Relaxed structures from a DFT study of these cases:
- a single Mo adatom on bare WC(0001), ending in W
- a 2-atom Mo cluster on bare WC(0001), ending in W
- a 3-atom Mo cluster on bare WC(0001), ending in W
- a 4-atom Mo cluster on bare WC(0001), ending in W
- a 5-atom Mo cluster on bare WC(0001), ending in W
- a 6-atom Mo cluster on bare WC(0001), ending in W

They can include metastable forms and reference structures, such as a clean host or a free molecule. Learned potentials proposed many of the starting structures, and made any amorphous part.

A slab (C36Mo4W48), relaxed in r2SCAN+rVV10 with the first 36 atoms held:
88
Lattice="10.0706 0 0 -5.0353 8.7213 0 0 0 27" pbc="T T F"
W 0 0 2
W 5.035 0 2
W 2.518 1.454 2
W 7.553 1.454 2
W 0 2.907 2
W 5.035 2.907 2
W -2.518 4.361 2
W 2.518 4.361 2
W 0 5.814 2
W 5.035 5.814 2
W -2.518 7.268 2
W 2.518 7.268 2
C 1.678 0 3.416
C 6.714 0 3.416
C -0.839 1.454 3.416
C 4.196 1.454 3.416
C 1.678 2.907 3.416
C 6.714 2.907 3.416
C -0.839 4.361 3.416
C 4.196 4.361 3.416
C -3.357 5.814 3.416
C 1.678 5.814 3.416
C -0.839 7.268 3.416
C 4.196 7.268 3.416
W 0 0 4.833
W 5.035 0 4.833
W 2.518 1.454 4.833
W 7.553 1.454 4.833
W 0 2.907 4.833
W 5.035 2.907 4.833
W -2.518 4.361 4.833
W 2.518 4.361 4.833
W 0 5.814 4.833
W 5.035 5.814 4.833
W -2.518 7.268 4.833
W 2.518 7.268 4.833
C 1.677 0.001 6.255
C -0.838 1.453 6.254
C 4.198 1.452 6.25
C 1.678 2.911 6.251
C 6.714 2.904 6.25
C -0.837 4.362 6.252
C 4.196 4.363 6.254
C 1.68 5.819 6.256
C 6.712 5.814 6.255
C -0.836 7.267 6.256
C 4.196 7.268 6.26
C 1.68 8.717 6.255
W -0.001 0.002 7.676
W 7.552 1.447 7.665
W 2.516 1.458 7.659
W -0.006 2.912 7.664
W 5.03 2.903 7.659
W 2.515 4.367 7.665
W 7.551 4.357 7.66
W 0.008 5.814 7.671
W 5.035 5.813 7.677
W -2.516 7.268 7.664
W 2.522 7.268 7.681
W 0.009 8.719 7.67
C 1.676 0.007 9.095
C 4.202 1.461 9.078
C 9.223 1.457 9.091
C 1.661 2.933 9.079
C 6.696 2.874 9.075
C -0.838 4.355 9.09
C 4.187 4.354 9.09
C 1.684 5.824 9.116
C 6.714 5.807 9.098
C -0.808 7.267 9.095
C 4.202 7.268 9.137
C 1.684 8.712 9.117
W 2.517 1.515 10.442
W 5.039 2.909 10.445
W 7.551 4.298 10.439
W 0.029 0.031 10.515
W 5.013 0.027 10.506
W 7.556 1.441 10.453
W 0.004 2.898 10.457
W 2.518 4.375 10.454
W -0.009 5.792 10.523
W 5.048 5.784 10.508
W -2.451 7.271 10.479
W 2.532 7.268 10.489
Mo 2.336 0.029 12.572
Mo -2.42 5.809 12.561
Mo -0.489 7.29 12.611
Mo 5.508 7.261 12.624

A slab (C36Mo4W48), relaxed in r2SCAN+rVV10 with the first 36 atoms held:
88
Lattice="10.0706 0 0 -5.0353 8.7213 0 0 0 27" pbc="T T F"
W 0 0 2
W 5.035 0 2
W 2.518 1.454 2
W 7.553 1.454 2
W 0 2.907 2
W 5.035 2.907 2
W -2.518 4.361 2
W 2.518 4.361 2
W 0 5.814 2
W 5.035 5.814 2
W -2.518 7.268 2
W 2.518 7.268 2
C 1.678 0 3.416
C 6.714 0 3.416
C -0.839 1.454 3.416
C 4.196 1.454 3.416
C 1.678 2.907 3.416
C 6.714 2.907 3.416
C -0.839 4.361 3.416
C 4.196 4.361 3.416
C -3.357 5.814 3.416
C 1.678 5.814 3.416
C -0.839 7.268 3.416
C 4.196 7.268 3.416
W 0 0 4.833
W 5.035 0 4.833
W 2.518 1.454 4.833
W 7.553 1.454 4.833
W 0 2.907 4.833
W 5.035 2.907 4.833
W -2.518 4.361 4.833
W 2.518 4.361 4.833
W 0 5.814 4.833
W 5.035 5.814 4.833
W -2.518 7.268 4.833
W 2.518 7.268 4.833
C -0.839 1.457 6.251
C 4.196 1.45 6.251
C 1.679 2.909 6.254
C 6.716 2.909 6.251
C -0.838 4.365 6.256
C 4.194 4.36 6.255
C -3.353 5.814 6.256
C 1.679 5.814 6.261
C -0.838 7.263 6.256
C 4.195 7.268 6.255
C -3.355 8.72 6.251
C 1.679 8.72 6.254
W -0.002 0.004 7.659
W 2.512 1.449 7.662
W 7.548 1.458 7.661
W -0.002 2.914 7.665
W 5.033 2.903 7.659
W -2.509 4.362 7.67
W 2.517 4.359 7.677
W 0.004 5.814 7.682
W 5.037 5.814 7.663
W -2.509 7.267 7.67
W 2.517 7.269 7.677
W -0.002 8.715 7.665
C 1.683 0.007 9.084
C 6.705 0.004 9.092
C 4.178 1.424 9.077
C -0.857 1.484 9.077
C 1.67 2.904 9.092
C 6.718 2.9 9.083
C -0.835 4.37 9.119
C 4.194 4.353 9.096
C -3.326 5.814 9.095
C 1.684 5.814 9.138
C -0.835 7.259 9.119
C 4.194 7.276 9.096
W 0.002 0.064 10.44
W 5.037 2.844 10.44
W 7.557 1.448 10.45
W 2.522 1.459 10.451
W 0.002 2.921 10.454
W 2.539 4.333 10.514
W 7.532 4.337 10.516
W 0.015 5.814 10.489
W 5.1 5.814 10.477
W -2.538 7.292 10.516
W 2.539 7.296 10.514
W 0.002 8.708 10.454
Mo 4.991 4.357 12.569
Mo -2.999 5.814 12.621
Mo 2.998 5.814 12.639
Mo 4.994 7.272 12.569

A slab (C36Mo4W48, net moment 2.4 μB), relaxed in r2SCAN+rVV10 with the first 36 atoms held:
88
Lattice="10.0706 0 0 -5.0353 8.7213 0 0 0 27" pbc="T T F"
W 0 0 2
W 5.035 0 2
W 2.518 1.454 2
W 7.553 1.454 2
W 0 2.907 2
W 5.035 2.907 2
W -2.518 4.361 2
W 2.518 4.361 2
W 0 5.814 2
W 5.035 5.814 2
W -2.518 7.268 2
W 2.518 7.268 2
C 1.678 0 3.416
C 6.714 0 3.416
C -0.839 1.454 3.416
C 4.196 1.454 3.416
C 1.678 2.907 3.416
C 6.714 2.907 3.416
C -0.839 4.361 3.416
C 4.196 4.361 3.416
C -3.357 5.814 3.416
C 1.678 5.814 3.416
C -0.839 7.268 3.416
C 4.196 7.268 3.416
W 0 0 4.833
W 5.035 0 4.833
W 2.518 1.454 4.833
W 7.553 1.454 4.833
W 0 2.907 4.833
W 5.035 2.907 4.833
W -2.518 4.361 4.833
W 2.518 4.361 4.833
W 0 5.814 4.833
W 5.035 5.814 4.833
W -2.518 7.268 4.833
W 2.518 7.268 4.833
C 1.678 0 6.253
C 6.715 0 6.252
C -0.84 1.453 6.252
C 4.197 1.454 6.251
C 1.679 2.906 6.251
C 6.714 2.907 6.253
C -0.84 4.361 6.251
C 4.195 4.361 6.251
C -3.357 5.815 6.251
C 1.679 5.815 6.253
C -0.839 7.267 6.25
C 4.196 7.269 6.252
W 0.003 0 7.676
W 5.039 0 7.663
W 2.52 1.452 7.667
W 7.551 1.456 7.676
W -0.002 2.904 7.663
W 5.036 2.911 7.667
W 2.514 4.359 7.667
W 7.55 4.362 7.667
W 0 5.811 7.667
W 5.033 5.818 7.664
W -2.515 7.27 7.667
W 2.516 7.266 7.676
C 1.688 0 9.1
C 6.705 0 9.089
C -0.835 1.461 9.089
C 4.187 1.468 9.091
C 1.695 2.908 9.091
C 6.709 2.915 9.1
C 4.189 4.346 9.091
C -0.847 4.376 9.091
C -3.34 5.813 9.091
C 1.674 5.806 9.1
C -0.849 7.254 9.091
C 4.2 7.26 9.089
W 4.983 0 10.447
W 0.026 2.952 10.447
W 5.061 5.769 10.447
W 0.018 0 10.54
W 2.509 1.468 10.459
W 7.544 1.469 10.54
W 5.027 2.893 10.459
W -2.502 4.361 10.459
W 2.534 4.361 10.459
W -0.008 5.828 10.459
W -2.526 7.254 10.459
W 2.509 7.253 10.54
Mo 6.704 0 12.53
Mo -0.835 1.461 12.531
Mo 4.201 7.26 12.53
Mo 8.392 0 14.157

A slab (C36Mo4W48), relaxed in RPBE with the first 36 atoms held:
88
Lattice="10.0706 0 0 -5.0353 8.7213 0 0 0 27" pbc="T T F"
W 0 0 2
W 5.035 0 2
W 2.518 1.454 2
W 7.553 1.454 2
W 0 2.907 2
W 5.035 2.907 2
W -2.518 4.361 2
W 2.518 4.361 2
W 0 5.814 2
W 5.035 5.814 2
W -2.518 7.268 2
W 2.518 7.268 2
C 1.678 0 3.416
C 6.714 0 3.416
C -0.839 1.454 3.416
C 4.196 1.454 3.416
C 1.678 2.907 3.416
C 6.714 2.907 3.416
C -0.839 4.361 3.416
C 4.196 4.361 3.416
C -3.357 5.814 3.416
C 1.678 5.814 3.416
C -0.839 7.268 3.416
C 4.196 7.268 3.416
W 0 0 4.833
W 5.035 0 4.833
W 2.518 1.454 4.833
W 7.553 1.454 4.833
W 0 2.907 4.833
W 5.035 2.907 4.833
W -2.518 4.361 4.833
W 2.518 4.361 4.833
W 0 5.814 4.833
W 5.035 5.814 4.833
W -2.518 7.268 4.833
W 2.518 7.268 4.833
C -0.839 1.456 6.27
C 4.196 1.451 6.27
C 1.679 2.909 6.273
C 6.716 2.909 6.269
C -0.838 4.365 6.274
C 4.195 4.361 6.273
C -3.354 5.814 6.274
C 1.678 5.814 6.278
C -0.838 7.264 6.274
C 4.195 7.268 6.273
C -3.355 8.72 6.269
C 1.679 8.72 6.272
W -0.002 0.003 7.694
W 2.513 1.45 7.696
W 7.548 1.458 7.696
W -0.002 2.913 7.7
W 5.034 2.905 7.694
W -2.51 4.362 7.705
W 2.517 4.36 7.712
W 0.004 5.814 7.717
W 5.037 5.814 7.701
W -2.51 7.267 7.705
W 2.517 7.269 7.712
W -0.001 8.715 7.7
C 1.683 0.005 9.135
C 6.707 0.001 9.144
C 4.181 1.428 9.129
C -0.855 1.479 9.129
C 1.672 2.906 9.144
C 6.719 2.902 9.135
C -0.838 4.37 9.17
C 4.195 4.354 9.151
C -3.33 5.814 9.152
C 1.685 5.814 9.19
C -0.838 7.258 9.17
C 4.195 7.274 9.151
W 0.002 0.06 10.511
W 7.556 1.449 10.515
W 2.521 1.458 10.515
W 5.038 2.847 10.511
W 0.001 2.92 10.517
W 0.001 8.709 10.517
W 2.537 4.333 10.584
W 7.535 4.336 10.586
W 0.01 5.814 10.555
W 5.093 5.814 10.553
W -2.536 7.292 10.586
W 2.537 7.295 10.583
Mo 4.975 4.347 12.687
Mo -3.005 5.814 12.732
Mo 4.979 7.282 12.687
Mo 2.974 5.814 12.751

A slab (C36Mo4W48), relaxed in PBEsol with the first 36 atoms held:
88
Lattice="10.0706 0 0 -5.0353 8.7213 0 0 0 27" pbc="T T F"
W 0 0 2
W 5.035 0 2
W 2.518 1.454 2
W 7.553 1.454 2
W 0 2.907 2
W 5.035 2.907 2
W -2.518 4.361 2
W 2.518 4.361 2
W 0 5.814 2
W 5.035 5.814 2
W -2.518 7.268 2
W 2.518 7.268 2
C 1.678 0 3.416
C 6.714 0 3.416
C -0.839 1.454 3.416
C 4.196 1.454 3.416
C 1.678 2.907 3.416
C 6.714 2.907 3.416
C -0.839 4.361 3.416
C 4.196 4.361 3.416
C -3.357 5.814 3.416
C 1.678 5.814 3.416
C -0.839 7.268 3.416
C 4.196 7.268 3.416
W 0 0 4.833
W 5.035 0 4.833
W 2.518 1.454 4.833
W 7.553 1.454 4.833
W 0 2.907 4.833
W 5.035 2.907 4.833
W -2.518 4.361 4.833
W 2.518 4.361 4.833
W 0 5.814 4.833
W 5.035 5.814 4.833
W -2.518 7.268 4.833
W 2.518 7.268 4.833
C -0.839 1.457 6.245
C 4.196 1.45 6.245
C 1.679 2.909 6.248
C 6.716 2.908 6.245
C -0.838 4.365 6.25
C 4.194 4.36 6.248
C -3.353 5.814 6.249
C -0.838 7.264 6.25
C 4.195 7.269 6.248
C -3.355 8.72 6.245
C 1.679 8.72 6.248
C 1.678 5.814 6.253
W -0.002 0.004 7.651
W 2.513 1.45 7.654
W 7.548 1.457 7.654
W -0.002 2.914 7.657
W 5.034 2.904 7.651
W -2.509 4.361 7.661
W 2.516 4.359 7.668
W 0.004 5.814 7.674
W 5.037 5.814 7.653
W -2.509 7.267 7.661
W 2.516 7.269 7.668
W -0.002 8.715 7.657
C 1.683 0.007 9.071
C 6.706 0.003 9.08
C 4.179 1.426 9.066
C -0.856 1.482 9.066
C 1.67 2.904 9.08
C 6.719 2.9 9.07
C -0.836 4.371 9.106
C 4.194 4.353 9.08
C -3.324 5.814 9.078
C 1.684 5.814 9.123
C -0.836 7.258 9.106
C 4.194 7.276 9.08
W 0.001 0.061 10.427
W 7.556 1.449 10.432
W 2.52 1.459 10.433
W 5.037 2.847 10.427
W 0 2.919 10.434
W 5.098 5.814 10.447
W 0 8.709 10.434
W 2.542 4.333 10.492
W 7.533 4.336 10.495
W 0.012 5.814 10.471
W -2.538 7.292 10.495
W 2.541 7.296 10.492
Mo 4.972 4.358 12.541
Mo 4.976 7.271 12.541
Mo -3.043 5.814 12.584
Mo 3.001 5.815 12.601

A slab (C36Mo4W48, net moment 1.9 μB), relaxed in RPBE with the first 36 atoms held:
88
Lattice="10.0706 0 0 -5.0353 8.7213 0 0 0 27" pbc="T T F"
W 0 0 2
W 5.035 0 2
W 2.518 1.454 2
W 7.553 1.454 2
W 0 2.907 2
W 5.035 2.907 2
W -2.518 4.361 2
W 2.518 4.361 2
W 0 5.814 2
W 5.035 5.814 2
W -2.518 7.268 2
W 2.518 7.268 2
C 1.678 0 3.416
C 6.714 0 3.416
C -0.839 1.454 3.416
C 4.196 1.454 3.416
C 1.678 2.907 3.416
C 6.714 2.907 3.416
C -0.839 4.361 3.416
C 4.196 4.361 3.416
C -3.357 5.814 3.416
C 1.678 5.814 3.416
C -0.839 7.268 3.416
C 4.196 7.268 3.416
W 0 0 4.833
W 5.035 0 4.833
W 2.518 1.454 4.833
W 7.553 1.454 4.833
W 0 2.907 4.833
W 5.035 2.907 4.833
W -2.518 4.361 4.833
W 2.518 4.361 4.833
W 0 5.814 4.833
W 5.035 5.814 4.833
W -2.518 7.268 4.833
W 2.518 7.268 4.833
C 1.678 0 6.272
C 6.715 0 6.27
C -0.84 1.453 6.27
C 4.197 1.454 6.269
C 1.679 2.906 6.269
C 6.714 2.907 6.272
C -0.84 4.361 6.269
C 4.195 4.361 6.269
C -3.357 5.815 6.269
C 1.679 5.815 6.272
C -0.839 7.267 6.269
C 4.196 7.269 6.27
W 0.002 0 7.713
W 5.04 0 7.699
W 2.521 1.451 7.701
W 7.552 1.456 7.713
W -0.003 2.903 7.699
W 5.036 2.911 7.701
W 2.514 4.359 7.701
W 7.549 4.362 7.701
W 0 5.811 7.701
W 5.033 5.819 7.699
W -2.515 7.27 7.701
W 2.517 7.266 7.713
C 6.709 0 9.142
C -0.837 1.458 9.143
C 4.187 1.466 9.143
C 1.694 2.909 9.143
C 4.19 4.347 9.143
C -0.846 4.375 9.143
C -3.342 5.813 9.143
C -0.848 7.255 9.143
C 4.198 7.264 9.143
C 1.685 0 9.154
C 6.71 2.913 9.154
C 1.675 5.808 9.154
W 4.992 0 10.507
W 2.511 1.466 10.525
W 0.021 2.944 10.507
W 5.028 2.896 10.525
W -2.504 4.361 10.525
W 2.531 4.36 10.525
W -0.007 5.826 10.525
W 5.057 5.777 10.507
W -2.524 7.256 10.525
W 0.019 0 10.619
W 7.544 1.47 10.619
W 2.508 7.252 10.619
Mo 6.684 0 12.646
Mo -0.825 1.479 12.646
Mo 4.211 7.243 12.646
Mo 8.392 0 14.274

A slab (C36Mo4W48, net moment 1.2 μB), relaxed in PBEsol with the first 36 atoms held:
88
Lattice="10.0706 0 0 -5.0353 8.7213 0 0 0 27" pbc="T T F"
W 0 0 2
W 5.035 0 2
W 2.518 1.454 2
W 7.553 1.454 2
W 0 2.907 2
W 5.035 2.907 2
W -2.518 4.361 2
W 2.518 4.361 2
W 0 5.814 2
W 5.035 5.814 2
W -2.518 7.268 2
W 2.518 7.268 2
C 1.678 0 3.416
C 6.714 0 3.416
C -0.839 1.454 3.416
C 4.196 1.454 3.416
C 1.678 2.907 3.416
C 6.714 2.907 3.416
C -0.839 4.361 3.416
C 4.196 4.361 3.416
C -3.357 5.814 3.416
C 1.678 5.814 3.416
C -0.839 7.268 3.416
C 4.196 7.268 3.416
W 0 0 4.833
W 5.035 0 4.833
W 2.518 1.454 4.833
W 7.553 1.454 4.833
W 0 2.907 4.833
W 5.035 2.907 4.833
W -2.518 4.361 4.833
W 2.518 4.361 4.833
W 0 5.814 4.833
W 5.035 5.814 4.833
W -2.518 7.268 4.833
W 2.518 7.268 4.833
C 1.678 0 6.248
C 6.714 0 6.246
C -0.839 1.453 6.246
C 4.196 1.455 6.245
C 1.679 2.906 6.245
C 6.714 2.907 6.248
C -0.841 4.361 6.245
C 4.195 4.36 6.245
C -3.356 5.815 6.245
C 1.679 5.815 6.248
C -0.839 7.267 6.245
C 4.196 7.268 6.246
W 0.003 0 7.666
W 5.039 0 7.656
W 2.521 1.452 7.66
W 7.552 1.456 7.666
W -0.002 2.904 7.656
W 5.035 2.911 7.66
W 2.514 4.359 7.66
W 7.55 4.363 7.66
W 0 5.811 7.66
W 5.033 5.817 7.656
W -2.514 7.27 7.66
W 2.516 7.266 7.666
C 1.689 0 9.089
C 6.709 0 9.071
C -0.837 1.458 9.071
C 4.187 1.467 9.082
C 1.695 2.909 9.082
C 6.709 2.916 9.089
C 4.189 4.346 9.082
C -0.846 4.375 9.081
C -3.341 5.813 9.082
C 1.673 5.806 9.089
C -0.849 7.255 9.082
C 4.199 7.263 9.071
W 5.001 0 10.422
W 2.511 1.465 10.442
W 0.017 2.937 10.422
W 5.029 2.896 10.442
W -2.505 4.361 10.442
W 2.53 4.361 10.442
W -0.006 5.825 10.442
W 5.053 5.785 10.422
W -2.524 7.257 10.442
W 0.015 0 10.522
W 7.545 1.467 10.522
W 2.51 7.255 10.522
Mo 6.693 0 12.498
Mo -0.829 1.472 12.498
Mo 4.207 7.25 12.498
Mo 8.392 0 14.085

A slab (C36Mo5W48), relaxed in r2SCAN+rVV10 with the first 36 atoms held:
89
Lattice="10.0706 0 0 -5.0353 8.7213 0 0 0 27" pbc="T T F"
W 0 0 2
W 5.035 0 2
W 2.518 1.454 2
W 7.553 1.454 2
W 0 2.907 2
W 5.035 2.907 2
W -2.518 4.361 2
W 2.518 4.361 2
W 0 5.814 2
W 5.035 5.814 2
W -2.518 7.268 2
W 2.518 7.268 2
C 1.678 0 3.416
C 6.714 0 3.416
C -0.839 1.454 3.416
C 4.196 1.454 3.416
C 1.678 2.907 3.416
C 6.714 2.907 3.416
C -0.839 4.361 3.416
C 4.196 4.361 3.416
C -3.357 5.814 3.416
C 1.678 5.814 3.416
C -0.839 7.268 3.416
C 4.196 7.268 3.416
W 0 0 4.833
W 5.035 0 4.833
W 2.518 1.454 4.833
W 7.553 1.454 4.833
W 0 2.907 4.833
W 5.035 2.907 4.833
W -2.518 4.361 4.833
W 2.518 4.361 4.833
W 0 5.814 4.833
W 5.035 5.814 4.833
W -2.518 7.268 4.833
W 2.518 7.268 4.833
C -0.838 1.456 6.249
C 6.711 5.814 6.249
C 1.68 0.001 6.254
C 6.713 0.002 6.254
C 4.196 1.454 6.257
C 1.681 2.909 6.252
C 6.712 2.907 6.254
C -0.837 4.363 6.25
C 4.194 4.359 6.252
C 1.679 5.815 6.255
C -0.84 7.269 6.254
C 4.193 7.266 6.25
W 0.001 0 7.66
W 5.035 0 7.68
W 2.52 1.451 7.675
W 7.56 1.457 7.665
W 0.01 2.912 7.668
W 5.036 2.904 7.675
W -2.518 4.361 7.66
W 2.517 4.362 7.676
W -0.001 5.818 7.671
W 5.026 5.809 7.669
W -2.523 7.262 7.665
W 2.517 7.272 7.671
C 6.727 0.01 9.106
C -0.814 1.47 9.068
C 4.192 1.458 9.105
C 1.681 2.914 9.106
C 6.723 2.914 9.098
C -0.811 4.364 9.086
C 4.187 4.363 9.106
C 1.675 5.821 9.104
C 6.686 5.8 9.067
C 4.179 7.246 9.086
C -0.856 7.263 9.107
C -3.367 8.715 9.096
W -2.481 4.38 10.449
W 2.481 1.453 10.528
W 7.637 1.51 10.482
W 0.009 2.931 10.465
W 5.052 2.943 10.531
W 2.5 4.383 10.466
W 0.003 5.823 10.47
W 5.009 5.817 10.467
W -2.609 7.22 10.483
W 2.51 7.272 10.471
W 0.006 8.719 10.508
W 5.001 8.701 10.45
Mo 1.421 0.22 12.577
Mo 6.253 1.009 12.617
Mo 6.63 3.267 12.577
Mo -1.462 8.155 12.609
Mo 3.942 1.882 12.668

A slab (C36Mo5W48, net moment 0.8 μB), relaxed in r2SCAN+rVV10 with the first 36 atoms held:
89
Lattice="10.0706 0 0 -5.0353 8.7213 0 0 0 27" pbc="T T F"
W 0 0 2
W 5.035 0 2
W 2.518 1.454 2
W 7.553 1.454 2
W 0 2.907 2
W 5.035 2.907 2
W -2.518 4.361 2
W 2.518 4.361 2
W 0 5.814 2
W 5.035 5.814 2
W -2.518 7.268 2
W 2.518 7.268 2
C 1.678 0 3.416
C 6.714 0 3.416
C -0.839 1.454 3.416
C 4.196 1.454 3.416
C 1.678 2.907 3.416
C 6.714 2.907 3.416
C -0.839 4.361 3.416
C 4.196 4.361 3.416
C -3.357 5.814 3.416
C 1.678 5.814 3.416
C -0.839 7.268 3.416
C 4.196 7.268 3.416
W 0 0 4.833
W 5.035 0 4.833
W 2.518 1.454 4.833
W 7.553 1.454 4.833
W 0 2.907 4.833
W 5.035 2.907 4.833
W -2.518 4.361 4.833
W 2.518 4.361 4.833
W 0 5.814 4.833
W 5.035 5.814 4.833
W -2.518 7.268 4.833
W 2.518 7.268 4.833
C 6.713 0 6.25
C 4.197 4.364 6.25
C 1.677 5.816 6.248
C 1.678 0 6.256
C -0.836 1.453 6.251
C 4.193 1.453 6.255
C 1.681 2.904 6.251
C 6.717 2.908 6.251
C -0.837 4.357 6.251
C -3.357 5.816 6.254
C -0.842 7.267 6.252
C 4.196 7.269 6.254
W 0.001 0.003 7.675
W 2.52 1.452 7.681
W 7.558 1.453 7.663
W 0.007 2.904 7.669
W 5.039 2.911 7.666
W -2.509 4.36 7.674
W 2.518 4.364 7.66
W 0 5.812 7.663
W 5.031 5.819 7.676
W -2.525 7.263 7.677
W 2.515 7.275 7.667
W -0.007 8.719 7.67
C 1.674 0.009 9.117
C -0.824 1.45 9.105
C 4.204 1.462 9.127
C 1.683 2.888 9.091
C 6.741 2.901 9.067
C -0.822 4.35 9.09
C 4.181 4.367 9.074
C 1.658 5.833 9.085
C 6.706 5.819 9.117
C -0.851 7.247 9.088
C 4.183 7.278 9.096
C 1.661 8.708 9.085
W 2.478 4.376 10.428
W 7.568 1.388 10.464
W 2.531 1.463 10.508
W 0.022 2.893 10.461
W 5.108 2.946 10.489
W -2.478 4.348 10.527
W -0.015 5.801 10.454
W 4.979 5.827 10.532
W -2.504 7.289 10.481
W 2.483 7.255 10.456
W -5.026 8.707 10.471
W -0.024 8.693 10.47
Mo 5.084 1.717 12.596
Mo 7.282 2.772 12.645
Mo 3.929 4.156 12.606
Mo 6.493 5.545 12.554
Mo 5.722 3.982 14.111

A slab (C36Mo5W48), relaxed in r2SCAN+rVV10 with the first 36 atoms held:
89
Lattice="10.0706 0 0 -5.0353 8.7213 0 0 0 27" pbc="T T F"
W 0 0 2
W 5.035 0 2
W 2.518 1.454 2
W 7.553 1.454 2
W 0 2.907 2
W 5.035 2.907 2
W -2.518 4.361 2
W 2.518 4.361 2
W 0 5.814 2
W 5.035 5.814 2
W -2.518 7.268 2
W 2.518 7.268 2
C 1.678 0 3.416
C 6.714 0 3.416
C -0.839 1.454 3.416
C 4.196 1.454 3.416
C 1.678 2.907 3.416
C 6.714 2.907 3.416
C -0.839 4.361 3.416
C 4.196 4.361 3.416
C -3.357 5.814 3.416
C 1.678 5.814 3.416
C -0.839 7.268 3.416
C 4.196 7.268 3.416
W 0 0 4.833
W 5.035 0 4.833
W 2.518 1.454 4.833
W 7.553 1.454 4.833
W 0 2.907 4.833
W 5.035 2.907 4.833
W -2.518 4.361 4.833
W 2.518 4.361 4.833
W 0 5.814 4.833
W 5.035 5.814 4.833
W -2.518 7.268 4.833
W 2.518 7.268 4.833
C 6.711 2.905 6.247
C -3.357 5.817 6.248
C 4.199 7.27 6.25
C 1.68 0.003 6.252
C 4.193 1.451 6.254
C 9.23 1.452 6.253
C 1.681 2.908 6.255
C -0.84 4.362 6.25
C 4.194 4.36 6.252
C 1.679 5.815 6.254
C -0.841 7.271 6.256
C 1.676 8.72 6.252
W 0.005 0.004 7.67
W 5.035 0.004 7.675
W 7.551 1.444 7.666
W 2.519 1.458 7.68
W -0.001 2.907 7.665
W 5.034 2.902 7.662
W 2.52 4.362 7.675
W 7.547 4.361 7.66
W -0.003 5.818 7.667
W 5.044 5.813 7.659
W -2.521 7.28 7.671
W 2.519 7.264 7.668
C 1.692 0.02 9.113
C 4.181 1.455 9.115
C 9.231 1.451 9.087
C 1.695 2.91 9.115
C 6.701 2.889 9.07
C -0.857 4.372 9.07
C 4.22 4.354 9.08
C 1.686 5.827 9.111
C 6.709 5.806 9.085
C -0.856 7.298 9.094
C 4.229 7.266 9.066
C 1.681 8.712 9.093
W 5.022 2.897 10.444
W 5.034 5.811 10.44
W -0.005 0.028 10.504
W 5.035 0.009 10.524
W 2.517 1.463 10.489
W 7.552 1.464 10.5
W -0.011 2.961 10.488
W 7.51 4.308 10.46
W 2.569 4.409 10.49
W -0.045 5.868 10.487
W -2.534 7.233 10.499
W 2.595 7.302 10.461
Mo -0.802 1.638 12.412
Mo 1.046 4.037 12.594
Mo -1.185 4.771 12.6
Mo 1.16 6.723 12.571
Mo -1.069 7.487 12.603

A slab (C36Mo5W48), relaxed in r2SCAN+rVV10 with the first 36 atoms held:
89
Lattice="10.0706 0 0 -5.0353 8.7213 0 0 0 27" pbc="T T F"
W 0 0 2
W 5.035 0 2
W 2.518 1.454 2
W 7.553 1.454 2
W 0 2.907 2
W 5.035 2.907 2
W -2.518 4.361 2
W 2.518 4.361 2
W 0 5.814 2
W 5.035 5.814 2
W -2.518 7.268 2
W 2.518 7.268 2
C 1.678 0 3.416
C 6.714 0 3.416
C -0.839 1.454 3.416
C 4.196 1.454 3.416
C 1.678 2.907 3.416
C 6.714 2.907 3.416
C -0.839 4.361 3.416
C 4.196 4.361 3.416
C -3.357 5.814 3.416
C 1.678 5.814 3.416
C -0.839 7.268 3.416
C 4.196 7.268 3.416
W 0 0 4.833
W 5.035 0 4.833
W 2.518 1.454 4.833
W 7.553 1.454 4.833
W 0 2.907 4.833
W 5.035 2.907 4.833
W -2.518 4.361 4.833
W 2.518 4.361 4.833
W 0 5.814 4.833
W 5.035 5.814 4.833
W -2.518 7.268 4.833
W 2.518 7.268 4.833
C 4.194 4.36 6.246
C 1.677 0 6.256
C 6.714 0.001 6.252
C -0.837 1.452 6.255
C 4.194 1.452 6.256
C 1.677 2.905 6.255
C 6.716 2.906 6.251
C -0.837 4.359 6.255
C -3.355 5.812 6.253
C 1.679 5.817 6.251
C -0.839 7.268 6.255
C 4.196 7.272 6.251
W 0.006 0.005 7.676
W 5.035 0.002 7.671
W 2.51 1.454 7.678
W 7.558 1.451 7.669
W 0 2.908 7.674
W 5.033 2.904 7.661
W 2.516 4.362 7.662
W 7.555 4.354 7.667
W 0.002 5.814 7.666
W 5.032 5.814 7.654
W -2.514 7.266 7.672
W 2.521 7.276 7.667
C 6.719 0.008 9.102
C -0.833 1.45 9.119
C 4.179 1.479 9.102
C 1.673 2.919 9.098
C 6.722 2.896 9.079
C -0.845 4.348 9.118
C 4.176 4.353 9.065
C 1.697 5.821 9.081
C 6.702 5.806 9.08
C -0.828 7.269 9.1
C 4.196 7.291 9.086
C -3.356 8.715 9.124
W 5.004 5.814 10.43
W 5.057 0.06 10.51
W 2.509 1.504 10.54
W 7.573 1.462 10.456
W -0.004 2.898 10.473
W 5.051 2.944 10.462
W 7.529 4.331 10.494
W 2.51 4.36 10.45
W 0.067 5.812 10.474
W -2.518 7.224 10.501
W 2.523 7.266 10.459
W 5.028 8.708 10.486
Mo 4.198 1.601 12.498
Mo 6.452 6.013 12.536
Mo -0.014 7.359 12.647
Mo -1.408 5.405 12.739
Mo -2.199 8.446 12.737
